Relaxed structures from a DFT study of interstitial F in amorphous InGaZnO4

They can include metastable forms and reference structures, such as a clean host or a free molecule. Learned potentials proposed many of the starting structures, and made any amorphous part.

A periodic cell (FGa24In24O96Zn24, charge -1), relaxed in r2SCAN:
169
Lattice="12.855 0 0 0 12.855 0 0 0 12.855" pbc="T T T"
O 6.673 9.967 0.016
O 3.179 9.977 0.147
O 5.477 7.409 0.16
O 0.919 7.816 0.409
O 11.281 8.663 0.375
O 8.296 7.519 0.465
In 2.94 7.964 0.48
Zn 4.832 10.829 0.697
Ga 5.675 1.017 0.997
O 0.857 3.966 1.005
O 0.297 10.793 0.997
In 7.958 11.41 1.058
Zn 11.259 10.582 1.168
In 5.074 5.672 1.283
Ga 6.625 8.475 1.318
Ga 10.246 0.957 1.395
Zn 8.031 3.42 1.399
Zn 0.624 0.431 1.462
In 11.727 4.118 1.533
Zn 2.44 2.997 1.59
O 11.245 6.057 1.694
Zn 12.44 7.507 1.731
O 4.132 1.756 1.763
O 9.986 2.788 1.822
Zn 9.459 6.713 1.812
O 6.11 12.183 1.859
O 6.562 4.535 2.048
O 2.249 12.152 1.978
O 11.67 0.065 2.059
O 3.53 6.888 2.115
O 5.133 9.475 2.142
O 6.881 1.939 2.171
O 8.971 12.807 2.306
O 7.732 9.787 2.44
O 3.702 4.279 2.576
O 6.329 7.111 2.795
In 1.31 10.53 2.847
O 1.442 1.721 2.874
O 10.502 10.483 3.023
In 5.376 3.075 3.242
O 8.898 5.231 3.155
O 0.294 8.589 3.219
In 3.219 0.563 3.263
O 9.975 7.834 3.388
Ga 3.028 5.677 3.478
Zn 4.671 8.138 3.534
In 5.997 10.882 3.549
Zn 7.806 0.864 3.551
Ga 9.091 9.406 3.599
O 11.873 3.806 3.702
Ga 7.135 5.655 3.681
O 1.257 6.101 3.666
O 2.743 9.339 3.822
Zn 10.967 12.285 3.83
Zn 10.089 2.881 3.91
Zn 11.721 9.408 4.16
Ga 1.693 7.882 4.328
O 12.784 11.26 4.348
O 4.245 11.902 4.397
O 4.286 1.841 4.521
In 0.227 1.979 4.53
O 11.106 1.288 4.645
O 8.387 2.404 4.608
Ga 0.147 4.985 4.625
O 6.051 4.496 4.671
In 9.991 6.195 4.69
O 3.542 6.92 4.773
O 6.923 12.472 4.835
O 5.521 9.373 4.955
O 8.395 9.704 5.242
O 1.265 3.683 5.288
O 7.915 6.655 5.317
Zn 3.695 10.255 5.32
O 11.919 6.161 5.467
In 5.164 0.454 5.77
O 9.977 11.935 5.824
O 11.131 8.956 5.887
O 0.926 0.696 5.998
Zn 8.077 11.484 6.031
Ga 0.528 11.789 6.021
O 1.349 8.025 6.131
In 6.999 8.487 6.194
O 2.113 10.971 6.331
Zn 10.557 0.881 6.521
In 7.782 2.746 6.513
Zn 5.369 4.287 6.484
O 9.758 4.879 6.462
Zn 12.386 7.729 6.69
Ga 10.649 10.483 6.747
O 5.71 2.257 6.846
O 3.609 4.862 6.848
Ga 2.047 3.893 6.991
Ga 8.211 5.777 6.981
In 3.777 6.966 6.956
O 5.843 7.066 7.232
O 3.844 9.186 7.169
Ga 1.972 9.409 7.225
O 8.763 1.154 7.386
O 12.219 11.238 7.384
O 7.117 4.432 7.5
Zn 11.449 5.201 7.477
O 7.103 10.387 7.529
O 11.777 1.917 7.614
O 0.637 4.888 7.647
O 4.657 12.629 7.647
Zn 0.808 1.236 7.936
O 2.459 2.339 7.875
O 8.381 7.241 8.09
O 11.653 7.019 8.273
O 9.777 10.026 8.285
In 5.105 10.672 8.28
In 4.431 1.884 8.511
O 2.642 7.061 8.718
O 1.014 9.248 8.716
Zn 6.656 7.04 9.035
In 10.053 8.037 9.128
Ga 8.571 1.152 9.203
Ga 11.412 2.709 9.208
Ga 8.208 10.665 9.164
O 0.908 12.582 9.264
O 11.344 4.541 9.385
In 0.982 5.978 9.361
In 12.517 10.644 9.489
Zn 2.685 12.105 9.64
O 6.896 1.72 9.705
O 3.634 10.504 9.724
O 4.657 3.507 9.855
O 6.44 11.206 9.945
O 8.991 12.292 9.86
O 9.782 2.284 9.956
O 5.459 8.165 10.098
In 2.705 8.715 10.051
O 3.972 0.666 10.196
O 0.018 2.129 10.176
O 8.34 9.193 10.374
O 11.291 9.12 10.54
O 6.649 5.777 10.632
O 1.769 4.519 10.68
In 6.005 0.196 10.908
O 11.718 12.041 10.89
Ga 0.222 0.446 11.016
In 6.434 3.566 11.03
Ga 11.192 5.532 10.952
O 12.669 6.644 10.979
O 9.756 6.697 10.984
Ga 3.423 3.942 11.148
Zn 6.417 9.508 11.062
O 0.998 9.702 11.213
Ga 5.056 6.74 11.31
O 3.23 7.245 11.415
Ga 9.989 12.324 11.457
O 1.904 12.439 11.719
Zn 9.752 2.873 11.819
Ga 12.625 8.354 11.844
In 0.579 3.257 11.909
Zn 8.15 6.017 11.91
Ga 3.311 0.807 11.983
In 9.583 8.819 12.043
O 5.914 1.946 12.245
O 2.768 2.531 12.248
O 11.318 4.09 12.161
O 4.628 4.947 12.166
F 7.615 12.651 12.232
O 8.191 4.018 12.301
O 9.953 1.024 12.444
Ga 1.616 10.808 12.586
O 4.673 12.592 12.623
O 0.128 1.317 12.68
O 9.701 10.948 12.735

A periodic cell (FGa24In24O96Zn24, charge -1), relaxed in HSE06:
169
Lattice="12.855 0 0 0 12.855 0 0 0 12.855" pbc="T T T"
O 6.665 9.97 0.014
O 5.509 7.396 0.161
O 3.143 9.965 0.211
O 11.284 8.652 0.345
O 0.903 7.776 0.377
O 8.312 7.524 0.454
In 2.905 7.95 0.468
Zn 4.827 10.816 0.69
Ga 5.667 1.015 1.003
O 0.834 3.942 1.006
O 0.289 10.793 1.011
In 7.952 11.407 1.051
Zn 11.251 10.543 1.161
In 5.083 5.683 1.282
Ga 6.63 8.481 1.315
Ga 10.236 0.959 1.4
Zn 8.008 3.414 1.384
Zn 0.619 0.442 1.484
In 11.714 4.123 1.526
Zn 2.429 3.004 1.613
O 11.24 6.053 1.694
Zn 12.442 7.499 1.719
O 4.129 1.752 1.771
O 9.979 2.794 1.814
Zn 9.458 6.722 1.824
O 6.116 12.186 1.857
O 6.554 4.543 2.046
O 2.225 12.162 2.015
O 11.669 0.12 2.093
O 3.533 6.893 2.092
O 5.15 9.485 2.146
O 6.861 1.948 2.177
O 8.954 12.811 2.288
O 7.737 9.795 2.43
O 3.701 4.292 2.577
O 6.327 7.114 2.793
O 1.454 1.73 2.906
In 1.305 10.532 2.852
O 10.499 10.489 3.019
In 5.365 3.086 3.231
O 8.89 5.257 3.174
O 0.298 8.588 3.208
In 3.222 0.57 3.267
O 9.971 7.847 3.398
Zn 7.796 0.866 3.545
Ga 3.036 5.699 3.466
Zn 4.674 8.15 3.525
In 5.99 10.892 3.541
Ga 9.086 9.417 3.596
O 11.879 3.801 3.683
Ga 7.128 5.662 3.684
O 1.268 6.102 3.671
O 2.73 9.342 3.817
Zn 10.991 12.289 3.838
Zn 10.09 2.871 3.909
Zn 11.719 9.406 4.144
Ga 1.689 7.886 4.33
O 12.786 11.254 4.352
O 4.248 11.915 4.391
O 4.31 1.836 4.511
In 0.227 1.983 4.543
O 8.389 2.393 4.625
Ga 0.135 4.988 4.6
O 11.116 1.3 4.665
O 6.035 4.5 4.653
In 9.979 6.218 4.698
O 3.54 6.933 4.767
O 6.913 12.472 4.836
O 5.52 9.389 4.944
O 8.377 9.698 5.233
O 1.224 3.691 5.312
O 7.902 6.668 5.324
Zn 3.689 10.263 5.306
O 11.915 6.168 5.436
In 5.162 0.455 5.765
O 9.975 11.934 5.84
O 11.133 8.978 5.874
O 0.911 0.686 5.997
Zn 8.073 11.473 6.019
Ga 0.525 11.781 6.024
O 1.341 8.036 6.128
In 6.979 8.492 6.181
O 2.107 10.966 6.32
Zn 10.549 0.892 6.53
In 7.755 2.725 6.513
Zn 5.361 4.284 6.467
O 9.768 4.917 6.451
Zn 12.37 7.727 6.668
O 3.602 4.879 6.842
Ga 10.653 10.486 6.754
O 5.693 2.25 6.861
In 3.783 6.976 6.949
Ga 2.04 3.911 6.991
Ga 8.214 5.781 6.976
O 5.835 7.084 7.226
O 3.847 9.195 7.164
Ga 1.978 9.409 7.217
O 8.762 1.179 7.405
O 12.225 11.225 7.395
O 7.121 4.427 7.462
Zn 11.446 5.226 7.494
O 7.089 10.384 7.531
O 11.781 1.905 7.633
O 4.656 12.631 7.632
O 0.651 4.906 7.683
Zn 0.809 1.229 7.933
O 2.455 2.353 7.865
O 8.372 7.217 8.111
O 11.604 7.047 8.244
O 9.755 10.019 8.269
In 5.109 10.69 8.275
In 4.402 1.879 8.51
O 2.657 7.074 8.714
O 1.053 9.283 8.727
Zn 6.648 7.02 9.033
In 10.037 8.046 9.118
Ga 8.586 1.149 9.218
Ga 11.42 2.703 9.216
Ga 8.207 10.669 9.162
O 0.92 12.58 9.275
O 11.317 4.528 9.373
In 1.058 5.949 9.392
In 12.53 10.641 9.491
O 6.922 1.716 9.736
O 3.659 10.492 9.723
Zn 2.691 12.085 9.669
O 4.66 3.475 9.877
O 6.445 11.22 9.939
O 9.002 12.287 9.864
O 9.802 2.265 9.969
In 2.716 8.722 10.042
O 5.485 8.144 10.115
O 3.982 0.657 10.196
O 0.017 2.129 10.193
O 8.354 9.206 10.378
O 11.298 9.119 10.519
O 6.642 5.742 10.636
O 1.791 4.501 10.714
In 6.008 0.201 10.914
Ga 11.203 5.53 10.924
O 12.679 6.64 10.928
O 11.728 12.033 10.885
Ga 0.229 0.439 11.013
In 6.447 3.543 11.024
O 9.77 6.696 10.978
Zn 6.433 9.514 11.053
Ga 3.442 3.917 11.179
O 1.005 9.69 11.22
Ga 5.068 6.736 11.323
O 3.247 7.273 11.413
Ga 10.001 12.312 11.459
O 1.916 12.417 11.72
Zn 9.77 2.867 11.823
Ga 12.622 8.34 11.815
In 0.584 3.24 11.921
Zn 8.159 6.007 11.891
Ga 3.314 0.793 11.983
In 9.589 8.808 12.032
O 11.332 4.098 12.15
O 4.613 4.962 12.18
F 7.615 12.654 12.233
O 5.907 1.942 12.251
O 2.775 2.512 12.259
O 8.192 4.001 12.291
O 9.972 1.01 12.449
Ga 1.601 10.798 12.596
O 4.676 12.588 12.622
O 0.161 1.299 12.674
O 9.696 10.937 12.732
